Relaxed crystal structures

BiInTe (P21/m), relaxed in r2SCAN:
{"group": "P2_1/m", "cell": {"a": 5.427, "b": 4.41, "c": 9.267, "beta": 104.29}, "sites": [["Bi", "2e", 0.1902, 0.25, 0.0628], ["In", "2e", 0.998, 0.25, 0.3281], ["Te", "2e", 0.322, 0.25, 0.6294]]}

InSbTe (P21/m), relaxed in r2SCAN:
{"group": "P2_1/m", "cell": {"a": 5.496, "b": 4.319, "c": 9.131, "beta": 104.94}, "sites": [["In", "2e", 0.0071, 0.25, 0.1747], ["Sb", "2e", 0.8264, 0.25, 0.4378], ["Te", "2e", 0.6759, 0.25, 0.8701]]}
